Relaxed structures from a DFT study of Se on Ge's site in free-standing monolayer GeSe (puckered)

They can include metastable forms and reference structures, such as a clean host or a free molecule. Learned potentials proposed many of the starting structures, and made any amorphous part.

A slab (Ge49Se51, charge +2), relaxed in r2SCAN+rVV10:
100
Lattice="18.8253 0 0 0 23.1651 0 0 0 19" pbc="T T F"
Se 16.923 21.499 7.913
Ge 14.897 0.073 8.134
Ge 0.026 18.36 8.098
Ge 3.776 23.041 8.114
Ge 11.172 0.016 8.179
Ge 3.787 18.379 8.201
Ge 7.537 18.428 8.242
Ge 7.479 23.15 8.177
Se 1.985 2.973 8.343
Ge 7.543 4.686 8.265
Ge 11.278 4.657 8.287
Ge 3.838 4.781 8.275
Ge 3.756 9.243 8.348
Ge 7.578 9.262 8.349
Ge 3.766 13.807 8.331
Ge 7.578 13.814 8.34
Ge 15.056 13.789 8.332
Ge 18.801 13.783 8.316
Ge 11.291 18.534 8.294
Ge 15.087 18.54 8.272
Se 5.626 21.362 8.296
Se 9.337 21.416 8.349
Se 13.095 21.449 8.274
Se 9.389 2.918 8.359
Se 13.152 2.877 8.368
Se 5.638 2.968 8.354
Ge 15.134 4.489 8.389
Ge 18.765 4.553 8.391
Ge 11.366 9.147 8.366
Ge 15.086 9.121 8.375
Ge 18.798 9.189 8.369
Ge 11.352 13.818 8.352
Se 1.873 16.668 8.377
Se 5.672 16.674 8.405
Se 16.909 16.767 8.428
Se 1.882 21.367 8.373
Se 13.23 7.37 8.529
Se 1.872 7.488 8.503
Se 5.674 7.546 8.469
Se 9.433 7.482 8.481
Se 1.873 12.086 8.499
Se 5.668 12.104 8.504
Se 9.478 12.1 8.522
Se 13.195 12.068 8.539
Se 16.925 12.069 8.514
Se 9.452 16.763 8.472
Se 13.231 16.875 8.543
Se 17.021 2.676 8.567
Se 16.969 7.401 8.552
Ge 0.056 23.154 8.634
Ge 17.095 20.77 10.16
Se 1.906 1.945 10.49
Se 3.81 0.521 10.616
Se 14.861 0.475 10.634
Se 7.445 0.59 10.641
Se 0 19.14 10.583
Se 11.193 0.555 10.654
Se 3.788 5.215 10.723
Se 7.523 5.172 10.748
Se 3.783 18.988 10.661
Se 7.505 19.099 10.699
Se 11.291 19.203 10.729
Ge 9.338 2.318 10.806
Ge 13.05 2.292 10.817
Ge 5.659 2.387 10.799
Se 15.099 5.015 10.85
Se 0.049 5.079 10.813
Se 11.287 5.106 10.773
Se 11.33 9.728 10.828
Se 15.077 9.727 10.83
Se 0 9.771 10.826
Se 3.773 9.792 10.812
Se 7.562 9.799 10.818
Se 3.754 14.444 10.79
Se 7.567 14.436 10.793
Se 15.069 14.445 10.791
Se 18.805 14.428 10.772
Se 11.345 14.485 10.811
Se 15.183 19.452 10.768
Ge 1.989 20.779 10.823
Ge 5.611 20.763 10.767
Ge 9.348 20.876 10.829
Ge 13.063 21.052 10.76
Ge 1.882 6.899 10.948
Ge 5.671 6.945 10.923
Ge 9.428 6.878 10.935
Ge 1.863 16.143 10.868
Ge 5.669 16.154 10.893
Ge 9.436 16.183 10.943
Ge 16.941 16.152 10.917
Ge 16.858 1.928 10.975
Ge 13.212 6.783 10.983
Ge 16.962 6.783 11.003
Ge 1.877 11.51 10.967
Ge 5.666 11.521 10.969
Ge 9.473 11.492 10.983
Ge 13.204 11.455 11
Ge 16.933 11.479 10.983
Ge 13.22 16.184 10.998
Se 18.165 22.723 11.087

A slab (Ge49Se51, charge +2), relaxed in r2SCAN+rVV10:
100
Lattice="18.8253 0 0 0 23.1651 0 0 0 19" pbc="T T F"
Se 5.664 21.483 7.912
Ge 7.689 0.05 8.129
Ge 3.736 18.352 8.101
Ge 18.801 23.024 8.104
Ge 11.413 -0.002 8.177
Ge 15.048 18.415 8.248
Ge 18.801 18.37 8.203
Ge 15.105 23.132 8.17
Se 1.78 2.949 8.329
Se 13.197 2.902 8.349
Se 16.947 2.955 8.338
Ge 11.308 4.643 8.275
Ge 15.041 4.673 8.251
Ge 18.752 4.763 8.258
Ge 0.008 9.228 8.331
Ge 15.012 9.247 8.336
Ge 3.788 13.774 8.31
Ge 7.533 13.78 8.332
Ge 15.009 13.804 8.337
Ge 18.822 13.798 8.324
Ge 7.504 18.531 8.281
Ge 11.296 18.52 8.305
Se 16.955 21.341 8.292
Se 9.493 21.428 8.279
Se 9.434 2.864 8.36
Ge 3.824 4.532 8.377
Ge 7.452 4.475 8.379
Ge 7.503 9.11 8.363
Ge 11.22 9.135 8.355
Ge 3.79 9.177 8.354
Ge 11.237 13.808 8.355
Se 1.89 16.658 8.377
Se 16.916 16.664 8.407
Se 5.679 16.759 8.434
Se 1.878 21.362 8.372
Se 13.248 21.4 8.352
Se 5.62 7.391 8.536
Se 9.357 7.356 8.516
Se 1.892 7.475 8.485
Se 13.154 7.469 8.466
Se 16.916 7.529 8.451
Se 1.89 12.077 8.485
Se 5.664 12.06 8.506
Se 9.393 12.059 8.535
Se 13.11 12.088 8.516
Se 16.92 12.094 8.493
Se 13.134 16.748 8.482
Se 5.567 2.658 8.561
Se 9.357 16.863 8.557
Ge 3.704 23.147 8.634
Ge 5.49 20.759 10.159
Se 1.86 1.912 10.473
Se 7.729 0.463 10.629
Se 18.768 0.512 10.604
Se 15.144 0.579 10.632
Se 3.759 19.132 10.586
Se 11.393 0.545 10.65
Se 15.065 5.16 10.734
Se 18.803 5.197 10.706
Se 18.805 18.981 10.662
Se 15.083 19.087 10.705
Se 11.299 19.191 10.74
Ge 9.536 2.283 10.809
Ge 13.25 2.306 10.798
Ge 16.921 2.386 10.783
Se 7.486 5.005 10.839
Se 3.714 5.067 10.797
Se 11.301 5.096 10.761
Se 7.51 9.712 10.819
Se 11.258 9.712 10.819
Se 3.762 9.758 10.811
Se 15.029 9.781 10.805
Se 18.817 9.777 10.795
Se 0.009 14.429 10.785
Se 3.782 14.412 10.768
Se 7.517 14.429 10.794
Se 15.023 14.418 10.792
Se 11.243 14.465 10.817
Se 7.402 19.443 10.777
Ge 1.772 20.774 10.823
Ge 16.976 20.753 10.765
Ge 13.241 20.865 10.834
Ge 9.526 21.04 10.767
Ge 1.882 6.886 10.93
Ge 13.16 6.868 10.92
Ge 16.922 6.928 10.906
Ge 1.899 16.128 10.867
Ge 5.645 16.136 10.92
Ge 16.92 16.137 10.893
Ge 5.732 1.914 10.971
Ge 5.622 6.772 10.987
Ge 9.374 6.771 10.971
Ge 9.384 11.439 10.995
Ge 1.885 11.495 10.952
Ge 5.654 11.464 10.973
Ge 13.118 11.473 10.976
Ge 16.924 11.505 10.955
Ge 9.368 16.165 11.009
Ge 13.153 16.164 10.951
Se 4.421 22.71 11.088

A slab (Ge49Se51), relaxed in r2SCAN+rVV10:
100
Lattice="18.8253 0 0 0 23.1651 0 0 0 19" pbc="T T F"
Se 2.046 3.293 7.884
Ge 3.932 4.955 8.076
Ge 3.729 22.96 8.086
Se 5.672 3.039 8.201
Ge 7.626 4.687 8.177
Ge 18.745 4.667 8.192
Ge 7.49 23.114 8.18
Se 9.456 2.901 8.329
Ge 15.199 4.468 8.337
Ge 11.381 4.601 8.258
Ge 3.78 9.323 8.316
Ge 18.798 9.297 8.339
Ge 7.508 18.434 8.34
Se 5.642 21.322 8.328
Ge 15.03 23.005 8.3
Ge 11.281 23.098 8.278
Se 13.231 2.832 8.414
Se 1.877 7.583 8.388
Se 5.711 7.637 8.412
Se 9.467 7.56 8.445
Ge 11.374 9.247 8.362
Ge 7.613 9.342 8.365
Ge 15.075 9.256 8.377
Ge 7.547 13.842 8.389
Ge 3.76 13.867 8.394
Ge 11.305 13.882 8.43
Ge 15.052 13.911 8.436
Ge 18.807 13.897 8.419
Ge 3.753 18.434 8.354
Ge 11.242 18.448 8.362
Ge 15.009 18.499 8.433
Ge 18.8 18.501 8.424
Se 16.867 21.249 8.447
Se 9.364 21.408 8.421
Se 13.234 7.491 8.483
Se 16.952 7.541 8.479
Se 5.646 12.129 8.504
Se 9.44 12.125 8.524
Se 1.865 12.158 8.522
Se 1.854 16.744 8.531
Se 5.641 16.706 8.502
Se 9.372 16.714 8.539
Se 13.12 16.736 8.525
Se 1.855 21.301 8.48
Se 13.11 21.327 8.477
Se 17.083 2.728 8.559
Se 13.193 12.17 8.561
Se 16.926 12.176 8.552
Se 16.919 16.785 8.561
Ge 18.791 23.063 8.61
Se 1.755 1.829 9.915
Se 3.768 0.646 10.489
Se 7.422 0.661 10.604
Ge 5.633 2.491 10.645
Se 0.087 5.157 10.643
Se 3.789 5.243 10.559
Se 11.239 0.575 10.717
Se 7.552 5.203 10.654
Se 11.328 5.151 10.722
Se 14.991 0.473 10.756
Ge 9.381 2.33 10.781
Se 15.127 5.119 10.769
Ge 1.901 6.942 10.82
Ge 5.675 6.949 10.841
Se 0.004 9.819 10.809
Se 3.768 9.808 10.789
Se 7.561 9.823 10.834
Se 11.333 9.799 10.828
Se 15.077 9.806 10.84
Se 3.785 19.037 10.798
Se 7.482 19.122 10.783
Se 11.195 19.089 10.807
Ge 5.597 20.818 10.81
Ge 13.167 2.254 10.867
Ge 13.24 6.847 10.919
Ge 17.011 6.848 10.911
Ge 9.459 6.9 10.874
Se 3.758 14.435 10.853
Se 7.516 14.395 10.85
Se 11.276 14.441 10.887
Se 15.041 14.495 10.892
Se 18.813 14.465 10.876
Se 14.965 19.019 10.883
Se 18.814 19.111 10.882
Ge 1.904 20.786 10.948
Ge 16.89 20.836 10.91
Ge 9.357 20.851 10.89
Ge 16.962 2.052 11.045
Ge 1.886 11.54 10.967
Ge 5.655 11.536 10.957
Ge 9.457 11.54 10.977
Ge 13.198 11.534 11.006
Ge 16.946 11.542 10.994
Ge 5.649 16.144 10.968
Ge 9.381 16.14 11.002
Ge 1.88 16.177 10.988
Ge 13.143 16.216 10.99
Ge 16.929 16.211 11.016
Ge 13.115 20.772 10.95
Se 18.631 0.131 11.116

A slab (Ge49Se51), relaxed in r2SCAN+rVV10:
100
Lattice="18.8253 0 0 0 23.1651 0 0 0 19" pbc="T T F"
Se 1.884 2.949 7.782
Ge 0.04 4.558 7.958
Ge 3.727 4.559 7.958
Ge 7.496 4.519 8.189
Ge 15.096 4.518 8.189
Ge 11.296 4.582 8.236
Ge 3.77 9.206 8.17
Ge 7.518 9.202 8.22
Ge 11.296 9.169 8.221
Ge 15.073 9.203 8.22
Ge 18.822 9.207 8.17
Ge 3.771 13.87 8.248
Ge 18.82 13.87 8.248
Ge 7.517 0.031 8.349
Ge 15.074 0.031 8.349
Se 5.618 2.77 8.28
Se 16.974 2.769 8.282
Se 1.883 7.482 8.261
Se 5.647 7.483 8.33
Se 9.397 7.451 8.34
Se 13.195 7.451 8.339
Se 16.945 7.483 8.33
Ge 7.546 13.86 8.261
Ge 11.296 13.857 8.265
Ge 15.045 13.86 8.261
Ge 3.77 18.515 8.316
Ge 7.519 18.543 8.319
Ge 15.072 18.543 8.319
Ge 18.822 18.515 8.315
Ge 11.296 23.147 8.334
Ge 0.076 0.078 8.365
Ge 3.689 0.079 8.36
Se 9.42 2.841 8.376
Se 13.173 2.84 8.376
Se 1.883 12.148 8.361
Se 5.658 12.143 8.372
Se 9.423 12.124 8.401
Se 13.168 12.124 8.401
Se 16.934 12.143 8.371
Se 1.883 16.793 8.438
Se 5.655 16.791 8.444
Se 16.937 16.791 8.444
Ge 11.296 18.574 8.351
Se 9.413 16.838 8.454
Se 13.178 16.838 8.454
Se 1.883 21.438 8.505
Se 9.395 21.44 8.499
Se 13.196 21.439 8.499
Se 5.596 21.529 8.53
Se 16.994 21.527 8.527
Se 0.063 5.073 10.497
Se 3.703 5.072 10.498
Se 7.487 5.124 10.647
Se 15.104 5.125 10.647
Se 0.009 9.786 10.635
Se 3.757 9.786 10.635
Se 11.296 5.182 10.691
Ge 1.883 6.815 10.712
Se 11.296 9.746 10.679
Se 7.522 9.78 10.678
Se 15.069 9.78 10.678
Se -0.001 14.432 10.712
Se 3.767 14.432 10.712
Se 7.54 14.437 10.719
Se 15.052 14.437 10.719
Se 11.296 14.463 10.719
Se 11.296 0.608 10.776
Se 7.492 0.669 10.792
Se 15.1 0.667 10.793
Ge 5.643 2.453 10.759
Ge 16.949 2.451 10.761
Ge 5.548 6.805 10.77
Ge 17.043 6.807 10.77
Ge 9.372 6.877 10.789
Ge 13.22 6.878 10.789
Ge 1.883 11.511 10.806
Ge 5.634 11.506 10.817
Ge 9.416 11.486 10.845
Ge 13.175 11.486 10.845
Ge 16.957 11.506 10.817
Se 3.77 19.082 10.781
Se 7.519 19.118 10.781
Se 11.295 19.129 10.815
Se 15.073 19.118 10.782
Se 18.822 19.082 10.78
Se 0.002 0.536 10.9
Se 3.762 0.538 10.894
Ge 9.423 2.358 10.855
Ge 13.169 2.357 10.855
Ge 1.883 16.152 10.882
Ge 5.652 16.154 10.887
Ge 9.41 16.177 10.892
Ge 13.182 16.177 10.892
Ge 16.94 16.153 10.887
Ge 1.883 20.793 10.947
Ge 9.404 20.855 10.944
Ge 13.187 20.855 10.943
Ge 5.636 20.814 10.965
Ge 16.955 20.814 10.962
Se 1.882 1.971 11.218

A slab (Ge49Se51), relaxed in r2SCAN+rVV10:
100
Lattice="18.8253 0 0 0 23.1651 0 0 0 19" pbc="T T F"
Se 1.72 3.276 7.88
Ge 18.66 4.942 8.065
Ge 0.032 22.951 8.08
Se 16.919 3.029 8.196
Ge 11.21 4.589 8.246
Ge 3.847 4.651 8.183
Ge 14.964 4.677 8.165
Ge 15.101 23.104 8.172
Se 13.136 2.89 8.322
Ge 7.393 4.455 8.327
Ge 11.214 9.237 8.337
Ge 3.794 9.286 8.317
Ge 14.977 9.333 8.34
Ge 18.812 9.313 8.293
Ge 0.012 18.429 8.341
Ge 11.349 18.441 8.346
Ge 15.083 18.426 8.325
Se 16.946 21.312 8.32
Ge 7.561 22.998 8.295
Ge 11.309 23.089 8.27
Se 9.361 2.82 8.407
Se 1.89 7.573 8.368
Se 13.123 7.551 8.422
Se 16.879 7.628 8.388
Ge 7.515 9.244 8.353
Ge 15.045 13.833 8.364
Ge 0.005 13.858 8.37
Ge 3.783 13.889 8.395
Ge 7.537 13.905 8.411
Ge 11.284 13.876 8.404
Ge 3.789 18.497 8.412
Ge 7.579 18.496 8.419
Se 5.72 21.246 8.444
Se 13.226 21.399 8.413
Se 5.639 7.529 8.46
Se 9.357 7.48 8.463
Se 1.9 12.149 8.497
Se 13.149 12.118 8.495
Se 16.945 12.119 8.478
Se 5.664 12.169 8.526
Se 9.396 12.164 8.533
Se 1.911 16.739 8.516
Se 9.469 16.731 8.503
Se 13.218 16.705 8.519
Se 16.951 16.7 8.484
Se 5.67 16.78 8.544
Se 1.909 21.299 8.48
Se 9.48 21.318 8.467
Se 5.511 2.715 8.555
Ge 3.797 23.063 8.615
Se 2.012 1.828 9.915
Se 18.823 0.642 10.483
Se 18.801 5.243 10.547
Se 15.169 0.651 10.596
Ge 16.956 2.482 10.641
Se 3.679 5.151 10.631
Se 15.038 5.202 10.64
Se 11.353 0.564 10.71
Se 11.263 5.147 10.708
Se 7.604 0.462 10.751
Ge 13.21 2.321 10.774
Se 7.465 5.114 10.757
Ge 1.866 6.939 10.801
Ge 16.915 6.949 10.82
Se 3.762 9.812 10.786
Se 7.514 9.8 10.815
Se 11.256 9.794 10.802
Se 15.028 9.817 10.809
Se 18.823 9.8 10.765
Se 0.007 14.422 10.831
Se 15.074 14.383 10.826
Se 18.804 19.026 10.787
Se 11.395 19.076 10.793
Se 15.107 19.109 10.77
Ge 16.991 20.806 10.802
Ge 9.426 2.245 10.86
Ge 5.581 6.842 10.894
Ge 9.351 6.843 10.901
Ge 13.13 6.899 10.854
Ge 1.88 11.533 10.943
Ge 13.133 11.535 10.949
Ge 16.935 11.528 10.931
Se 11.313 14.431 10.862
Se 3.777 14.454 10.854
Se 7.549 14.486 10.868
Ge 16.941 16.131 10.948
Se 7.624 19.008 10.87
Se 3.774 19.101 10.872
Ge 1.858 20.775 10.945
Ge 5.699 20.825 10.905
Ge 9.477 20.759 10.94
Ge 13.233 20.837 10.88
Ge 5.633 2.042 11.043
Ge 5.645 11.536 10.968
Ge 9.391 11.529 10.979
Ge 13.209 16.128 10.98
Ge 1.885 16.165 10.97
Ge 5.66 16.201 10.996
Ge 9.447 16.207 10.967
Se 3.962 0.125 11.12

A slab (Ge49Se51, net moment 2 μB), relaxed in r2SCAN+rVV10:
100
Lattice="18.8253 0 0 0 23.1651 0 0 0 19" pbc="T T F"
Ge 3.762 4.631 8.048
Se 1.916 2.952 8.131
Ge 18.823 4.53 8.093
Ge 7.526 4.593 8.111
Ge 11.327 4.607 8.125
Ge 3.756 9.224 8.086
Ge 7.552 9.244 8.094
Ge 11.332 9.196 8.098
Ge 15.092 9.196 8.116
Ge 18.815 9.206 8.099
Ge 7.535 13.843 8.094
Ge 3.758 13.859 8.104
Ge 11.307 13.861 8.095
Ge 15.064 13.875 8.1
Ge 18.821 13.873 8.107
Ge 3.767 18.499 8.146
Ge 7.51 18.475 8.105
Ge 11.27 18.495 8.107
Ge 15.046 18.534 8.136
Ge 11.275 23.127 8.129
Ge 15.022 23.124 8.136
Ge 3.743 0.001 8.242
Ge 7.528 0.006 8.154
Ge 15.134 4.504 8.156
Se 1.877 7.486 8.237
Se 5.665 7.526 8.224
Se 9.426 7.492 8.235
Se 1.873 12.139 8.24
Se 5.639 12.126 8.227
Se 9.428 12.123 8.226
Se 13.192 12.139 8.241
Se 16.942 12.148 8.242
Se 5.636 16.749 8.25
Se 9.388 16.759 8.236
Se 13.16 16.781 8.224
Ge 0.002 18.546 8.16
Se 16.922 21.402 8.193
Se 16.991 2.744 8.335
Se 5.633 2.862 8.261
Se 9.427 2.887 8.256
Se 13.187 2.85 8.271
Se 13.214 7.465 8.255
Se 16.959 7.468 8.287
Se 1.873 16.797 8.276
Se 16.95 16.82 8.267
Se 9.379 21.415 8.276
Se 13.141 21.387 8.257
Se 5.627 21.463 8.311
Se 1.901 21.427 8.351
Ge 18.809 23.16 8.356
Se 0.046 5.128 10.549
Se 3.777 5.217 10.513
Se 0.001 9.82 10.549
Se 3.762 9.812 10.542
Se 7.543 9.824 10.55
Se 11.315 9.804 10.547
Se 11.298 14.454 10.548
Se 14.997 0.502 10.608
Se 7.552 0.611 10.607
Se 11.277 0.555 10.584
Se 15.092 5.141 10.598
Se 7.53 5.202 10.561
Se 11.313 5.193 10.579
Se 15.073 9.816 10.563
Se 3.757 14.441 10.564
Se 7.53 14.417 10.551
Se 15.058 14.477 10.552
Se 18.818 14.46 10.563
Se 3.783 19.053 10.611
Se 7.522 19.062 10.571
Se 11.259 19.061 10.568
Se 15.031 19.086 10.583
Se 18.816 19.142 10.621
Ge 9.448 2.324 10.715
Ge 13.164 2.266 10.726
Ge 5.726 2.381 10.726
Ge 16.992 6.849 10.741
Ge 1.881 6.9 10.694
Ge 5.64 6.943 10.679
Ge 9.427 6.922 10.691
Ge 13.225 6.892 10.712
Ge 1.881 11.541 10.693
Ge 5.646 11.539 10.682
Ge 9.434 11.54 10.681
Ge 13.19 11.538 10.695
Ge 16.949 11.547 10.696
Ge 5.651 16.149 10.703
Ge 1.879 16.172 10.722
Ge 9.403 16.156 10.691
Ge 13.172 16.202 10.68
Ge 16.939 16.197 10.713
Ge 5.656 20.759 10.749
Ge 9.4 20.797 10.723
Ge 13.147 20.789 10.715
Ge 16.935 20.891 10.656
Se 18.635 0.227 10.834
Se 3.902 0.505 10.771
Ge 16.945 2.139 10.809
Ge 1.905 20.807 10.788
Se 2.163 2.048 10.952

A slab (Ge49Se51), relaxed in r2SCAN+rVV10:
100
Lattice="18.8253 0 0 0 23.1651 0 0 0 19" pbc="T T F"
Se 1.722 3.288 7.879
Ge 18.662 4.954 8.068
Ge 0.033 22.966 8.084
Se 16.918 3.039 8.194
Ge 3.846 4.663 8.187
Ge 14.965 4.688 8.169
Ge 15.098 23.116 8.174
Se 13.134 2.902 8.324
Ge 7.394 4.467 8.331
Ge 11.209 4.602 8.252
Ge 3.793 9.297 8.329
Ge 18.812 9.323 8.302
Ge 0.011 18.438 8.345
Ge 15.08 18.435 8.33
Se 16.946 21.326 8.322
Ge 7.56 23.008 8.296
Ge 11.308 23.1 8.274
Se 9.361 2.831 8.41
Se 1.889 7.583 8.377
Se 13.123 7.563 8.435
Se 16.879 7.638 8.397
Ge 7.515 9.257 8.37
Ge 11.215 9.25 8.355
Ge 14.977 9.344 8.354
Ge 15.043 13.843 8.378
Ge 0.005 13.868 8.381
Ge 3.783 13.899 8.407
Ge 7.538 13.915 8.427
Ge 11.284 13.885 8.421
Ge 3.79 18.507 8.417
Ge 7.581 18.504 8.428
Ge 11.348 18.45 8.356
Se 5.719 21.256 8.442
Se 13.225 21.41 8.416
Se 5.639 7.541 8.472
Se 9.357 7.493 8.477
Se 13.149 12.127 8.513
Se 16.944 12.13 8.491
Se 1.9 12.159 8.509
Se 5.664 12.179 8.542
Se 1.91 16.749 8.522
Se 9.468 16.739 8.518
Se 13.217 16.715 8.531
Se 16.95 16.709 8.491
Se 1.908 21.308 8.479
Se 9.479 21.329 8.471
Se 5.512 2.727 8.554
Se 9.396 12.173 8.553
Se 5.671 16.79 8.554
Ge 3.796 23.071 8.615
Se 2.013 1.828 9.915
Se 18.821 0.653 10.487
Se 15.166 0.664 10.599
Ge 16.954 2.495 10.639
Se 3.679 5.16 10.636
Se 15.039 5.208 10.645
Se 18.802 5.247 10.551
Se 11.351 0.576 10.713
Se 11.263 5.154 10.715
Se 7.601 0.474 10.753
Ge 13.208 2.333 10.776
Se 7.465 5.121 10.763
Ge 1.865 6.946 10.809
Ge 16.917 6.954 10.828
Se 3.761 9.82 10.798
Se 7.512 9.81 10.832
Se 11.257 9.802 10.82
Se 15.03 9.825 10.823
Se 18.823 9.809 10.775
Se 0.007 14.435 10.841
Se 15.074 14.395 10.839
Se 18.804 19.04 10.79
Se 11.394 19.09 10.802
Se 15.107 19.122 10.773
Ge 16.99 20.82 10.803
Ge 9.424 2.257 10.863
Ge 5.58 6.85 10.904
Ge 9.351 6.85 10.913
Ge 13.132 6.905 10.865
Ge 16.936 11.537 10.944
Se 11.313 14.442 10.879
Se 3.776 14.467 10.865
Se 7.548 14.497 10.884
Se 7.624 19.023 10.878
Se 3.774 19.113 10.877
Ge 1.858 20.787 10.945
Ge 5.698 20.839 10.905
Ge 9.476 20.774 10.945
Ge 13.234 20.851 10.884
Ge 5.633 2.055 11.042
Ge 1.879 11.541 10.955
Ge 5.643 11.545 10.984
Ge 9.391 11.538 10.998
Ge 13.134 11.543 10.967
Ge 13.21 16.141 10.993
Ge 16.941 16.144 10.956
Ge 1.884 16.179 10.977
Ge 5.659 16.213 11.007
Ge 9.446 16.217 10.982
Se 3.964 0.135 11.121

A slab (Ge49Se51, charge +1, net moment 1 μB), relaxed in r2SCAN+rVV10:
100
Lattice="18.8253 0 0 0 23.1651 0 0 0 19" pbc="T T F"
Se 1.884 2.988 7.832
Ge 0.028 4.578 8.076
Ge 3.739 4.58 8.073
Ge 11.297 9.142 8.125
Ge 0 9.157 8.085
Ge 3.767 9.158 8.085
Ge 7.512 9.161 8.126
Ge 15.081 9.16 8.126
Ge 7.549 13.835 8.092
Ge 11.296 13.821 8.087
Ge 15.042 13.835 8.092
Ge 3.774 13.853 8.093
Ge 18.818 13.853 8.093
Ge 7.507 4.54 8.196
Ge 15.087 4.539 8.199
Ge 11.297 4.588 8.218
Se 1.884 12.129 8.213
Se 5.66 12.119 8.223
Se 9.421 12.09 8.243
Se 13.171 12.089 8.242
Se 16.933 12.119 8.222
Ge 0.002 18.509 8.19
Ge 3.763 18.509 8.19
Ge 7.516 18.555 8.191
Ge 11.295 18.595 8.214
Ge 15.075 18.555 8.194
Ge 11.296 0.02 8.282
Ge 7.507 0.069 8.319
Ge 15.083 0.067 8.32
Se 5.593 2.797 8.298
Se 16.998 2.796 8.302
Se 1.883 7.424 8.264
Se 5.638 7.428 8.292
Se 9.396 7.42 8.273
Se 13.197 7.419 8.274
Se 16.956 7.426 8.293
Se 1.883 16.78 8.292
Se 5.654 16.795 8.292
Se 16.937 16.795 8.293
Se 9.415 16.856 8.299
Se 13.176 16.857 8.3
Se 9.414 2.845 8.363
Se 13.179 2.845 8.365
Se 9.378 21.478 8.409
Se 13.212 21.476 8.409
Ge 0.063 0.105 8.486
Ge 3.701 0.106 8.485
Se 1.882 21.488 8.503
Se 5.578 21.555 8.457
Se 17.012 21.554 8.46
Se 0.007 9.807 10.529
Se 3.76 9.807 10.53
Se 11.296 14.445 10.544
Se 0.061 5.09 10.567
Se 3.707 5.091 10.564
Se 7.522 9.784 10.572
Se 11.296 9.751 10.578
Se 15.071 9.784 10.571
Se 3.773 14.417 10.563
Se 7.548 14.429 10.554
Se 15.043 14.428 10.554
Se 18.819 14.416 10.563
Se 11.295 0.592 10.741
Se 7.497 5.137 10.656
Se 15.096 5.138 10.658
Se 11.296 5.195 10.673
Ge 1.884 6.856 10.734
Ge 9.384 6.903 10.741
Ge 13.209 6.904 10.741
Ge 1.884 11.536 10.667
Ge 5.643 11.525 10.679
Ge 9.416 11.496 10.701
Ge 13.176 11.496 10.7
Ge 16.949 11.526 10.678
Ge 1.883 16.131 10.736
Ge 5.657 16.141 10.734
Ge 16.935 16.14 10.734
Ge 9.417 16.165 10.734
Ge 13.175 16.165 10.734
Se 3.77 19.044 10.675
Se 18.821 19.043 10.675
Se 7.519 19.106 10.668
Se 11.295 19.139 10.689
Se 15.072 19.104 10.671
Se 7.488 0.664 10.778
Se 15.102 0.661 10.779
Ge 9.432 2.353 10.843
Ge 13.158 2.351 10.845
Ge 5.671 2.462 10.797
Ge 16.917 2.46 10.801
Ge 5.577 6.839 10.757
Ge 17.017 6.839 10.759
Ge 1.883 20.734 10.927
Ge 5.627 20.78 10.883
Ge 16.964 20.779 10.887
Ge 9.397 20.852 10.852
Ge 13.193 20.851 10.852
Se 3.776 0.525 11.015
Se 18.814 0.523 11.016
Se 1.882 1.966 11.168

A slab (Ge49Se51, charge +1, net moment 1 μB), relaxed in r2SCAN+rVV10:
100
Lattice="18.8253 0 0 0 23.1651 0 0 0 19" pbc="T T F"
Ge 3.74 23.026 8.004
Ge 7.605 4.695 8.122
Ge 3.905 4.858 8.1
Ge 7.504 18.431 8.143
Se 16.916 21.423 8.065
Ge 11.238 23.13 8.118
Ge 14.959 23.133 8.12
Ge 7.494 23.151 8.085
Se 5.678 3.009 8.21
Se 2.04 3.067 8.158
Ge 11.347 4.626 8.179
Ge 11.381 9.208 8.216
Ge 15.097 9.174 8.233
Ge 18.8 9.229 8.219
Ge 3.768 9.283 8.196
Ge 7.614 9.311 8.203
Ge 3.754 13.841 8.208
Ge 7.554 13.839 8.205
Ge 18.809 13.849 8.216
Ge 11.337 13.868 8.224
Ge 15.064 13.863 8.217
Ge 3.76 18.427 8.16
Ge 11.251 18.487 8.161
Ge 15.043 18.532 8.21
Ge 18.813 18.481 8.162
Se 5.623 21.382 8.231
Se 13.11 21.375 8.247
Se 13.198 2.845 8.323
Se 9.437 2.916 8.257
Ge 15.16 4.474 8.277
Ge 18.751 4.574 8.251
Se 1.877 7.526 8.329
Se 9.465 7.529 8.335
Se 5.705 7.602 8.298
Se 5.649 12.119 8.34
Se 1.848 16.745 8.338
Se 5.638 16.693 8.308
Se 9.391 16.733 8.329
Se 13.165 16.799 8.32
Se 1.874 21.349 8.319
Se 9.347 21.414 8.265
Se 13.236 7.438 8.378
Se 16.973 7.446 8.4
Se 1.867 12.12 8.358
Se 9.463 12.133 8.351
Se 13.203 12.133 8.384
Se 16.931 12.132 8.377
Se 16.923 16.795 8.35
Se 17.032 2.693 8.498
Ge 0.002 23.124 8.506
Se 1.977 2.093 10.323
Se 3.82 0.595 10.472
Se 7.472 0.62 10.535
Se 3.824 5.284 10.55
Ge 16.967 20.884 10.469
Se 14.924 0.416 10.616
Se 11.221 0.544 10.582
Se 7.557 5.222 10.593
Se 11.318 5.154 10.648
Se 3.783 19.01 10.617
Se 7.487 19.091 10.601
Se 11.223 19.098 10.613
Se 18.801 19.171 10.633
Ge 9.39 2.321 10.706
Ge 5.684 2.419 10.655
Se 0.072 5.128 10.67
Se 15.105 5.095 10.716
Ge 5.708 7.001 10.75
Se 0.001 9.808 10.675
Se 3.775 9.81 10.66
Se 7.572 9.84 10.668
Se 11.338 9.796 10.674
Se 15.083 9.784 10.684
Se 3.75 14.438 10.669
Se 7.537 14.412 10.664
Se 18.809 14.449 10.673
Se 11.314 14.482 10.68
Se 15.053 14.493 10.671
Se 15.012 19.138 10.672
Ge 5.608 20.776 10.7
Ge 9.355 20.832 10.732
Ge 13.096 20.835 10.725
Ge 13.117 2.231 10.768
Ge 13.228 6.849 10.832
Ge 1.902 6.948 10.773
Ge 9.462 6.92 10.785
Ge 1.883 11.536 10.816
Ge 5.663 11.548 10.801
Ge 13.211 11.52 10.84
Ge 16.942 11.529 10.833
Ge 9.471 11.55 10.811
Ge 5.652 16.145 10.782
Ge 1.869 16.16 10.804
Ge 9.401 16.165 10.799
Ge 13.183 16.231 10.787
Ge 16.939 16.194 10.814
Ge 1.947 20.788 10.775
Ge 16.898 1.955 10.949
Ge 16.98 6.834 10.851
Se 18.439 23.042 10.996
